Relaxed point defects in Cu2SiTe2Se (Cmc21)

Each is one defect in a periodic cell, named by the atoms that it adds and removes. Nearby atoms may have rearranged, and its site needn't be the most stable one. Unless it was free, the lattice is the bulk crystal's, which may come from another functional.

One interstitial Ni atom (Cu16NiSe8Si8Te16, charge +2), loosely relaxed in r2SCAN:
49
Lattice="0 -7.0228 6.6955 0 -7.0228 -6.6955 12.3274 0 0" pbc="T T T"
Te 4.028 -9.305 -4.176
Te 8.159 -9.323 -4.165
Se 6.167 -5.904 -4.247
Te 10.233 -5.788 -4.165
Se 12.202 -9.39 -4.121
Te 2.036 -5.873 -4.141
Si 6.117 -8.099 -3.389
Cu 4.249 -4.759 -3.355
Cu 10.29 -8.173 -3.297
Cu 8.058 -4.689 -3.348
Si 12.286 -4.633 -3.34
Cu 1.877 -8.288 -3.09
Se 6.154 -8.095 -0.906
Se 12.324 -4.524 -0.885
Se 6.186 -1.088 -0.876
Te 4.093 -11.757 -0.81
Se 0.012 -11.664 -0.828
Te 8.191 -11.707 -0.827
Te 10.271 -8.194 -0.766
Te 4.107 -4.695 -0.818
Te 8.213 -4.716 -0.812
Te 10.288 -1.177 -0.805
Te 2.056 -8.214 -0.654
Si 0.083 -2.266 -0.065
Cu 1.933 -12.936 0.027
Si 6.169 -12.928 -0.03
Cu 10.377 -12.794 -0.01
Si 12.298 -9.448 -0.003
Cu 4.302 -9.335 -0.034
Cu 8.066 -9.278 -0.011
Si 6.155 -5.899 -0.018
Cu 1.895 -5.715 -0.044
Cu 10.436 -5.749 0.022
Cu 4.226 -2.252 -0.017
Cu 8.102 -2.286 -0.005
Ni 1.579 -1.325 1.254
Se 12.283 -9.457 2.449
Te 4.149 -9.362 2.493
Te 8.2 -9.285 2.526
Se 6.122 -5.91 2.469
Te 2.023 -5.718 2.489
Te 10.273 -5.793 2.556
Cu 1.93 -8.204 3.002
Si 6.157 -8.111 3.341
Cu 8.055 -4.743 3.327
Cu 10.396 -8.228 3.361
Cu 4.213 -4.722 3.352
Si 12.308 -4.581 3.392
Te 2.179 -8.18 5.56

One interstitial Ni atom (Cu16NiSe8Si8Te16), loosely relaxed in r2SCAN:
49
Lattice="0 -7.0228 6.6955 0 -7.0228 -6.6955 12.3274 0 0" pbc="T T T"
Ni 5.068 -7.191 -5.124
Se 12.296 -9.426 -4.273
Te 8.18 -9.326 -4.155
Te 2.065 -5.796 -4.173
Te 10.336 -5.826 -4.177
Te 4.093 -9.289 -4.084
Se 6.255 -5.706 -3.862
Cu 10.383 -8.266 -3.368
Cu 1.853 -8.236 -3.369
Si 0.017 -4.59 -3.391
Si 6.227 -7.988 -3.339
Cu 8.31 -4.597 -3.297
Cu 4.197 -4.72 -3.231
Se 6.205 -1.191 -1.127
Te 4.062 -11.761 -0.916
Se 12.274 -11.648 -0.903
Se 6.089 -8.135 -0.88
Se 12.285 -4.627 -0.918
Te 8.073 -11.817 -0.769
Te 10.242 -8.263 -0.829
Te 2.003 -8.242 -0.834
Te 8.197 -4.735 -0.765
Te 2.018 -1.21 -0.83
Te 10.273 -1.21 -0.812
Te 4.073 -4.635 -0.692
Si 6.014 -13.125 -0.109
Cu 8.029 -9.347 -0.067
Si 12.31 -2.43 -0.054
Cu 1.889 -12.802 -0.032
Cu 10.329 -12.808 -0.024
Si 12.287 -9.452 -0.049
Cu 4.186 -9.368 -0.032
Si 6.12 -5.926 -0.036
Cu 1.876 -5.803 -0.033
Cu 10.392 -5.841 0.01
Cu 8.084 -2.295 -0.011
Cu 4.316 -2.117 0.073
Se 12.311 -9.423 2.426
Se 6.16 -5.925 2.411
Te 4.08 -9.354 2.494
Te 8.242 -9.27 2.457
Te 1.984 -5.814 2.505
Te 10.262 -5.788 2.549
Si 6.146 -8.164 3.188
Cu 1.908 -8.25 3.322
Cu 10.427 -8.217 3.35
Cu 4.211 -4.811 3.253
Si 12.298 -4.583 3.318
Cu 8.054 -4.739 3.383

One interstitial Ni atom (Cu16NiSe8Si8Te16, charge -2), loosely relaxed in r2SCAN:
49
Lattice="0 -7.0228 6.6955 0 -7.0228 -6.6955 12.3274 0 0" pbc="T T T"
Ni 4.977 -6.776 -4.568
Se 12.277 -9.445 -4.281
Te 4.102 -9.286 -4.262
Te 2.198 -5.927 -4.311
Te 10.399 -5.792 -4.188
Te 8.154 -9.344 -4.142
Si 0.162 -4.633 -3.453
Cu 1.882 -8.324 -3.389
Cu 10.359 -8.244 -3.389
Si 6.167 -8.102 -3.307
Cu 4.185 -4.716 -3.302
Se 6.451 -5.674 -3.21
Cu 8.553 -4.438 -3.113
Se 6.074 -1.138 -1.063
Te 4.06 -11.734 -1.008
Se 12.231 -11.641 -0.915
Te 1.997 -8.255 -0.866
Se 6.111 -8.266 -0.898
Se 12.306 -4.618 -0.945
Te 1.966 -1.201 -0.893
Te 10.232 -8.271 -0.838
Si 6.206 -5.909 -0.806
Te 10.245 -1.188 -0.8
Te 7.959 -11.89 -0.74
Te 3.989 -4.721 -0.738
Te 8.361 -4.603 -0.593
Cu 1.893 -12.767 -0.151
Si 12.289 -9.452 -0.065
Cu 8.057 -9.441 -0.059
Si 12.281 -2.433 -0.073
Cu 4.16 -2.263 -0.106
Cu 10.258 -12.758 -0.034
Cu 4.166 -9.391 -0.036
Cu 1.804 -5.858 -0.012
Cu 7.988 -2.144 0.012
Cu 10.478 -5.886 0.064
Si 5.831 -13.154 0.181
Se 6.165 -5.976 2.26
Se 0.005 -9.434 2.404
Te 4.134 -9.354 2.486
Te 8.211 -9.236 2.466
Te 2.013 -5.796 2.506
Te 10.25 -5.817 2.607
Si 6.149 -8.04 3.248
Cu 4.315 -4.82 3.197
Cu 1.946 -8.26 3.251
Si 12.298 -4.609 3.302
Cu 10.42 -8.266 3.355
Cu 7.95 -4.792 3.39

One interstitial Ni atom (Cu16NiSe8Si8Te16, charge -1, atomic moments summing to 0.8 μB), loosely relaxed in r2SCAN:
49
Lattice="0 -7.0228 6.6955 0 -7.0228 -6.6955 12.3274 0 0" pbc="T T T"
Ni 4.967 -6.898 -4.687
Se 12.285 -9.443 -4.279
Te 2.098 -5.877 -4.26
Te 8.18 -9.381 -4.151
Te 4.082 -9.312 -4.153
Te 10.363 -5.816 -4.192
Cu 1.851 -8.279 -3.357
Cu 10.37 -8.258 -3.38
Si 0.072 -4.614 -3.42
Si 6.211 -8.139 -3.312
Se 6.399 -5.716 -3.278
Cu 4.155 -4.743 -3.318
Cu 8.488 -4.459 -3.176
Se 6.139 -1.138 -1.084
Te 4.055 -11.762 -0.965
Se 12.25 -11.638 -0.916
Se 6.104 -8.261 -0.908
Se 12.293 -4.621 -0.938
Te 1.981 -1.197 -0.873
Te 10.242 -8.26 -0.834
Te 2.009 -8.242 -0.838
Si 6.163 -5.896 -0.825
Te 10.271 -1.191 -0.815
Te 8.001 -11.857 -0.736
Te 4.008 -4.61 -0.732
Te 8.33 -4.626 -0.655
Cu 1.881 -12.778 -0.103
Cu 8.06 -9.405 -0.055
Si 12.29 -9.449 -0.063
Si 12.297 -2.429 -0.064
Cu 10.287 -12.776 -0.037
Cu 4.17 -9.405 -0.04
Cu 1.851 -5.815 -0.043
Cu 8.033 -2.176 0.005
Cu 4.226 -2.11 0.029
Si 5.905 -13.149 0.103
Cu 10.449 -5.872 0.062
Se 6.153 -5.963 2.261
Se 0.008 -9.438 2.409
Te 4.138 -9.36 2.486
Te 8.223 -9.231 2.467
Te 1.994 -5.818 2.49
Te 10.253 -5.814 2.602
Si 6.153 -8.038 3.216
Cu 4.275 -4.866 3.219
Cu 1.956 -8.271 3.27
Cu 10.439 -8.261 3.345
Si 12.299 -4.605 3.304
Cu 7.957 -4.821 3.396

One interstitial Ni atom (Cu16NiSe8Si8Te16, charge +1, atomic moments summing to 0.9 μB), relaxed in r2SCAN:
49
Lattice="0 -7.0228 6.6955 0 -7.0228 -6.6955 12.3274 0 0" pbc="T T T"
Ni 2.73 -7.758 -5.405
Se 6.214 -5.885 -4.268
Se 12.312 -9.439 -4.234
Te 8.209 -9.333 -4.162
Te 10.288 -5.838 -4.163
Te 4.185 -9.311 -4.116
Te 2.157 -5.692 -4.124
Si 6.234 -8.049 -3.367
Si 12.301 -4.63 -3.394
Cu 10.406 -8.268 -3.341
Cu 4.391 -4.656 -3.302
Cu 8.117 -4.716 -3.343
Cu 1.828 -8.238 -3.232
Te 1.962 -1.27 -0.966
Se 0.018 -11.665 -0.885
Se 6.175 -8.102 -0.891
Se 12.302 -4.657 -0.921
Se 6.16 -1.103 -0.906
Te 4.153 -11.736 -0.816
Te 8.216 -11.729 -0.807
Te 10.291 -8.251 -0.799
Te 2.048 -8.235 -0.757
Te 4.143 -4.716 -0.786
Te 8.221 -4.707 -0.801
Te 10.273 -1.206 -0.809
Si 6.189 -12.954 -0.046
Cu 1.945 -12.829 -0.02
Cu 10.41 -12.815 -0.005
Si 12.321 -9.464 -0.027
Cu 4.279 -9.307 -0.022
Cu 8.076 -9.288 0.001
Si 6.194 -5.92 -0.011
Cu 1.917 -5.772 -0.034
Cu 10.398 -5.816 0.014
Si 12.263 -2.477 -0.033
Cu 4.196 -2.281 -0.003
Cu 8.073 -2.268 -0.005
Se 0.009 -9.45 2.433
Te 4.18 -9.294 2.523
Te 8.221 -9.304 2.536
Se 6.179 -5.884 2.461
Te 2.034 -5.769 2.507
Te 10.297 -5.834 2.556
Cu 1.96 -8.22 3.163
Cu 10.436 -8.272 3.349
Si 6.203 -8.076 3.326
Cu 4.228 -4.784 3.347
Si 12.313 -4.605 3.333
Cu 8.111 -4.747 3.353
